Relaxed structures: I4/mmm In(110) on R-3c Ni3C(11-23)

10 cells of In(110) on 3 of Ni3C(11-23), with [2-2-1] along [3-411]; the film is strained by +4.6% and −1.1% in the plane and −2.7% along its normal. The learned potential PET-MAD placed the film on the substrate, for up to three pairs of terminations. DFT then relaxed up to 6 Å on each side of the interface, with the rest of the substrate held and the rest of the film rigid, and the same atoms of each slab alone.

The interface (C36In50Ni108), relaxed in r2SCAN+rVV10:
194
Lattice="7.0707 7.6014 0 -7.941 7.6014 0 0 0 35.84" pbc="T T F"
C -1.848 5.929 6.964
C 3.156 5.929 6.964
C 0.219 13.531 6.964
Ni 0.296 1.16 7.668
Ni -4.089 3.913 7.704
Ni 0.915 3.913 7.704
Ni -3.403 6.336 7.67
Ni 1.601 6.336 7.67
C -4.284 7.966 7.686
C 0.719 7.966 7.686
C 5.723 7.966 7.686
Ni -2.641 8.761 7.668
Ni 2.363 8.761 7.668
Ni -2.022 11.514 7.704
Ni -1.336 13.937 7.67
Ni -1.546 4.455 7.886
Ni 3.458 4.455 7.886
Ni -5.871 7.035 7.934
Ni -0.867 7.035 7.934
Ni 4.137 7.035 7.934
Ni 0.521 12.056 7.886
Ni -5.117 9.574 7.965
Ni -0.113 9.574 7.965
Ni 4.891 9.574 7.965
C 1.177 2.433 8.684
C -1.76 10.035 8.684
C 3.244 10.035 8.684
Ni -0.428 2.805 9.602
Ni -4.739 5.372 9.576
Ni 0.264 5.372 9.576
Ni -4.067 7.919 9.599
Ni 0.937 7.919 9.599
Ni 5.941 7.919 9.599
Ni -3.365 10.406 9.602
Ni 1.639 10.406 9.602
Ni -2.673 12.973 9.576
C -1.33 4.426 9.755
C 3.673 4.426 9.755
C 0.736 12.028 9.755
Ni -2.208 6.071 9.937
Ni 2.796 6.071 9.937
Ni -6.552 8.579 9.918
Ni -1.548 8.579 9.918
Ni 3.456 8.579 9.918
Ni -0.141 13.672 9.937
Ni -2.927 3.504 9.961
Ni 2.077 3.504 9.961
Ni -0.86 11.105 9.961
C -3.825 6.49 10.758
C 1.179 6.49 10.758
C -1.758 14.092 10.758
Ni -1.77 1.839 11.56
Ni -1.096 4.408 11.605
Ni 3.907 4.408 11.605
Ni -5.432 6.893 11.609
Ni -0.428 6.893 11.609
Ni 4.576 6.893 11.609
Ni -4.707 9.44 11.56
Ni 0.297 9.44 11.56
Ni 0.97 12.01 11.605
C -6.321 8.523 11.752
C -1.317 8.523 11.752
C 3.687 8.523 11.752
Ni 0.735 2.555 11.909
Ni -3.602 5.035 11.906
Ni 1.402 5.035 11.906
Ni -2.202 10.157 11.909
Ni 2.802 10.157 11.909
Ni -1.535 12.636 11.906
Ni -7.931 7.602 11.955
Ni -2.927 7.602 11.955
Ni 2.076 7.602 11.955
C -0.87 2.958 12.749
C -3.807 10.559 12.749
C 1.197 10.559 12.749
Ni -1.774 5.929 13.531
Ni 3.235 5.932 13.538
Ni 0.297 13.54 13.543
Ni -2.474 3.376 13.598
Ni 2.535 3.368 13.613
Ni -6.095 8.496 13.609
Ni -1.1 8.496 13.606
Ni 3.923 8.496 13.601
Ni -0.408 10.975 13.601
C -3.375 5.006 13.749
C 1.639 4.998 13.755
C -1.3 12.606 13.753
Ni -0.651 1.516 13.918
Ni 0.039 4.061 13.943
Ni -4.268 6.636 13.902
Ni 0.733 6.621 13.891
Ni 5.75 6.634 13.894
Ni -3.605 9.117 13.93
Ni 1.401 9.111 13.901
Ni -2.905 11.67 13.943
Ni 2.098 11.668 13.941
C -0.883 7.031 14.73
C 4.143 7.038 14.739
C -5.875 7.046 14.753
Ni -1.784 10.01 15.531
Ni 3.233 10.004 15.529
Ni 1.188 2.405 15.569
Ni 1.859 4.941 15.599
Ni -3.151 4.958 15.59
Ni -7.469 7.441 15.625
Ni -2.469 7.449 15.617
Ni 2.531 7.441 15.57
Ni -1.087 12.564 15.598
C -0.412 1.479 15.784
Ni -0.656 5.557 15.841
C -3.37 9.073 15.811
C 1.634 9.072 15.762
Ni -1.311 3.1 15.885
Ni -5.649 5.564 15.85
Ni 4.367 5.572 15.856
Ni 0.043 8.115 15.923
Ni 5.055 8.145 15.937
Ni -4.257 10.701 15.924
Ni 0.75 10.701 15.885
Ni -4.966 8.133 15.975
C -2.919 3.496 16.73
C -0.874 11.093 16.743
C 2.089 3.504 16.797
Ni 1.203 6.491 17.511
Ni -0.196 1.355 17.61
Ni 0.476 3.943 17.616
Ni -3.784 6.469 17.559
Ni 1.879 8.923 17.582
Ni -2.462 11.588 17.601
Ni 2.551 11.558 17.621
Ni -1.732 14.098 17.632
C -5.364 5.61 17.692
C -0.363 5.606 17.676
C 4.621 5.627 17.713
Ni -3.136 8.974 17.66
Ni -1.99 4.686 17.849
Ni -1.338 7.143 17.842
Ni 3.696 7.185 17.79
Ni -0.645 9.588 17.755
Ni 4.279 9.647 17.832
Ni 0.107 12.255 17.838
Ni 2.993 4.765 17.877
Ni -6.358 7.123 17.888
Ni -5.652 9.635 17.9
In 5.308 8.149 19.644
In 1.01 10.407 19.581
In -4.633 7.757 19.669
In -3.924 10.859 19.681
In 2.12 7.272 19.805
In 0.69 2.476 19.87
In -3.156 3.645 19.949
In -1.648 8.692 19.934
In -0.638 13.439 19.952
In -0.697 5.61 20.071
In 1.868 4.785 21.81
In -3.135 6.344 21.971
In 4.6 6.329 22.01
In -1.747 11.085 21.973
In 3.002 9.255 22.117
In 1.301 12.238 22.077
In 0.056 7.826 22.244
In -7.436 7.863 22.175
In -1.112 3.298 22.258
In -4.603 9.386 22.259
In 1.135 2.497 24.355
In -3.455 4.018 24.355
In -0.54 5.538 24.355
In -5.13 7.058 24.355
In 2.376 7.058 24.355
In -2.215 8.578 24.355
In 5.291 8.578 24.355
In 0.7 10.099 24.355
In -3.89 11.619 24.355
In -0.975 13.139 24.355
In -1.159 3.252 26.626
In 1.757 4.772 26.626
In -2.834 6.292 26.626
In 4.672 6.293 26.626
In -7.424 7.813 26.626
In 0.081 7.813 26.626
In -4.509 9.333 26.626
In 2.997 9.333 26.626
In -1.594 10.853 26.626
In 1.321 12.374 26.626
In 1.137 2.496 28.898
In -3.454 4.016 28.898
In -0.538 5.536 28.898
In -5.129 7.057 28.898
In 2.377 7.057 28.898
In -2.214 8.577 28.898
In 5.292 8.577 28.898
In 0.702 10.097 28.898
In -3.889 11.617 28.898
In -0.974 13.138 28.898

The strained slab of I4/mmm In(110) alone (In50), relaxed in r2SCAN+rVV10:
50
Lattice="7.0707 7.6014 0 -7.941 7.6014 0 0 0 22.4" pbc="T T F"
In 1.133 2.486 6.546
In -0.564 5.582 6.546
In -5.159 7.078 6.547
In 2.321 7.146 6.548
In -3.872 11.579 6.545
In -0.992 13.139 6.544
In -3.462 4.033 6.551
In -2.238 8.598 6.565
In 5.246 8.64 6.557
In 0.684 10.11 6.566
In 1.768 4.805 8.849
In -1.142 3.302 8.889
In -2.854 6.319 8.884
In 4.65 6.32 8.853
In -7.456 7.833 8.883
In 0.065 7.84 8.908
In -4.527 9.347 8.905
In 2.991 9.385 8.914
In -1.597 10.875 8.904
In 1.311 12.406 8.879
In 1.153 2.537 11.215
In -3.438 4.057 11.215
In -0.522 5.577 11.215
In -5.113 7.097 11.215
In 2.393 7.097 11.215
In -2.198 8.618 11.215
In 5.308 8.618 11.215
In 0.718 10.138 11.215
In -3.873 11.658 11.215
In -0.957 13.178 11.215
In -1.141 3.291 13.486
In 1.774 4.812 13.486
In -2.817 6.332 13.486
In 4.689 6.332 13.486
In -7.407 7.852 13.486
In 0.099 7.852 13.486
In -4.492 9.373 13.486
In 3.014 9.373 13.486
In -1.576 10.893 13.486
In 1.339 12.413 13.486
In 1.154 2.535 15.759
In -3.436 4.056 15.759
In -0.521 5.576 15.759
In -5.112 7.096 15.759
In 2.394 7.096 15.759
In -2.196 8.616 15.759
In 5.309 8.616 15.759
In 0.719 10.137 15.759
In -3.872 11.657 15.759
In -0.956 13.177 15.759

The interface (C36In50Ni108), relaxed in r2SCAN+rVV10:
194
Lattice="7.0707 7.6014 0 -7.941 7.6014 0 0 0 34.56" pbc="T T F"
Ni 0.271 1.138 6.57
Ni -4.062 3.972 6.608
Ni 0.942 3.972 6.608
Ni -3.336 6.343 6.643
Ni 1.668 6.343 6.643
C -4.316 7.874 6.575
C 0.688 7.874 6.575
C 5.692 7.874 6.575
Ni -2.666 8.74 6.57
Ni 2.338 8.74 6.57
Ni -1.995 11.574 6.608
Ni -1.269 13.944 6.643
Ni -1.584 4.559 6.824
Ni 3.419 4.559 6.824
Ni -5.115 9.543 6.84
Ni -0.111 9.543 6.84
Ni 4.893 9.543 6.84
Ni 0.482 12.16 6.824
Ni -5.888 7.011 6.858
Ni -0.884 7.011 6.858
Ni 4.12 7.011 6.858
C 1.181 2.438 7.526
C -1.756 10.039 7.526
C 3.248 10.039 7.526
Ni -0.426 2.799 8.458
Ni -4.736 5.374 8.454
Ni 0.268 5.374 8.454
Ni -4.069 7.928 8.496
Ni 0.935 7.928 8.496
Ni 5.939 7.928 8.496
Ni -3.363 10.4 8.458
Ni 1.641 10.4 8.458
Ni -2.669 12.975 8.454
C -1.336 4.42 8.592
C 3.668 4.42 8.592
C 0.731 12.022 8.592
Ni -2.93 3.487 8.838
Ni 2.074 3.487 8.838
Ni -2.204 6.079 8.82
Ni 2.8 6.079 8.82
Ni -6.553 8.575 8.785
Ni -1.549 8.575 8.785
Ni 3.455 8.575 8.785
Ni -0.863 11.088 8.838
Ni -0.137 13.681 8.82
C -3.823 6.492 9.639
C 1.18 6.492 9.639
C -1.757 14.093 9.639
Ni -1.772 1.84 10.429
Ni -4.709 9.441 10.429
Ni 0.295 9.441 10.429
Ni -1.098 4.397 10.462
Ni 3.906 4.397 10.462
Ni -5.433 6.891 10.486
Ni -0.429 6.891 10.486
Ni 4.575 6.891 10.486
Ni 0.969 11.998 10.462
C -6.322 8.523 10.617
C -1.318 8.523 10.617
C 3.686 8.523 10.617
Ni 0.734 2.554 10.777
Ni -3.603 5.031 10.777
Ni 1.401 5.031 10.777
Ni -7.928 7.601 10.836
Ni -2.925 7.601 10.836
Ni 2.079 7.602 10.836
Ni -2.204 10.155 10.777
Ni 2.8 10.155 10.777
Ni -1.536 12.632 10.777
C -0.87 2.958 11.618
C -3.807 10.559 11.618
C 1.197 10.559 11.618
Ni -1.77 5.915 12.412
Ni 3.235 5.916 12.416
Ni 0.301 13.525 12.423
Ni -2.478 3.371 12.466
Ni 2.529 3.364 12.476
Ni -6.092 8.492 12.475
Ni -1.091 8.494 12.473
Ni 3.92 8.494 12.471
Ni -0.415 10.972 12.46
C -3.379 4.996 12.622
C 1.632 4.988 12.632
C -1.307 12.6 12.623
Ni -0.65 1.512 12.78
Ni 0.03 4.057 12.823
Ni -4.268 6.629 12.783
Ni 0.738 6.617 12.777
Ni 5.745 6.632 12.782
Ni -3.595 9.112 12.778
Ni 1.405 9.101 12.752
Ni -2.91 11.668 12.819
Ni 2.085 11.674 12.817
C -5.876 7.045 13.624
C -0.879 7.033 13.603
C 4.129 7.04 13.609
Ni 1.176 2.383 14.438
Ni -1.779 10.015 14.412
Ni 3.225 10.004 14.401
Ni -3.156 4.949 14.465
Ni 1.855 4.931 14.482
Ni -7.482 7.447 14.476
Ni -2.476 7.448 14.467
Ni 2.522 7.444 14.452
Ni -1.084 12.562 14.469
C -0.434 1.471 14.64
C -3.371 9.074 14.632
C 1.62 9.072 14.589
Ni -1.32 3.092 14.778
Ni -5.656 5.594 14.776
Ni -0.654 5.578 14.751
Ni 4.345 5.581 14.752
Ni -4.97 8.149 14.836
Ni 0.032 8.125 14.803
Ni 5.03 8.151 14.818
Ni -4.256 10.698 14.814
Ni 0.74 10.702 14.763
C -2.942 3.491 15.607
C -0.888 11.107 15.615
C 2.066 3.468 15.654
Ni -3.832 6.462 16.412
Ni 1.174 6.526 16.448
Ni -1.794 14.089 16.444
Ni -0.274 1.386 16.543
Ni 0.461 3.933 16.486
Ni -3.144 9.033 16.522
Ni 1.843 9.031 16.47
Ni 2.535 11.557 16.522
C -5.429 5.572 16.63
C -0.398 5.567 16.586
C 4.543 5.597 16.588
Ni -2.455 11.596 16.555
Ni -0.631 9.639 16.673
Ni 4.312 9.664 16.733
Ni -2.007 4.659 16.756
Ni 2.976 4.678 16.796
Ni -6.42 7.141 16.782
Ni -1.344 7.163 16.787
Ni 3.633 7.206 16.766
Ni -5.673 9.63 16.806
Ni 0.073 12.227 16.779
C -2.944 7.548 17.587
C 2.043 7.677 17.598
C -0.893 15.157 17.656
In 1.036 10.426 18.539
In -3.998 10.684 18.588
In 0.623 2.554 18.796
In -4.898 7.517 18.784
In 5.032 8.225 18.788
In -3.222 3.617 18.864
In -1.464 8.819 18.948
In -1.315 12.86 18.876
In -0.927 5.569 19.045
In 2.257 5.956 19.015
In 2.24 8.887 21.01
In -3.644 5.906 21.079
In 4.291 6.173 21.126
In -0.783 15.111 21.06
In -5.208 9.171 21.212
In -2.394 10.706 21.159
In 0.633 11.984 21.169
In -1.768 2.73 21.286
In 1.076 4.399 21.259
In -0.667 7.455 21.398
In 0.497 2.147 23.406
In -1.178 5.187 23.406
In -5.768 6.707 23.406
In 1.737 6.707 23.406
In -2.853 8.228 23.406
In 4.653 8.228 23.406
In 0.062 9.748 23.406
In -4.528 11.268 23.406
In 2.978 11.268 23.406
In -1.613 12.788 23.406
In -1.797 2.901 25.677
In 1.118 4.421 25.677
In -3.472 5.942 25.677
In 4.034 5.942 25.677
In -0.557 7.462 25.677
In -5.147 8.982 25.677
In 2.359 8.982 25.677
In -2.232 10.503 25.677
In 0.683 12.023 25.677
In -0.992 15.063 25.677
In 0.499 2.145 27.95
In -1.177 5.186 27.95
In -5.767 6.706 27.95
In 1.739 6.706 27.95
In -2.852 8.226 27.95
In 4.654 8.226 27.95
In 0.064 9.746 27.95
In -4.527 11.267 27.95
In 2.979 11.267 27.95
In -1.612 12.787 27.95
